Relaxed crystal structures

In2TeSe2 (P61), relaxed in r2SCAN+rVV10:
{"group": "P6_1", "cell": {"a": 7.341, "c": 20.362}, "sites": [["In", "6a", -0.0022, 0.2704, 0], ["In", "6a", 0.024, 0.6524, 0.1332], ["Se", "6a", 0.0649, 0.7025, 0.3554], ["Te", "6a", 0.0474, 0.6769, -0.0052], ["Se", "6a", 0.0842, 0.3317, 0.138]]}
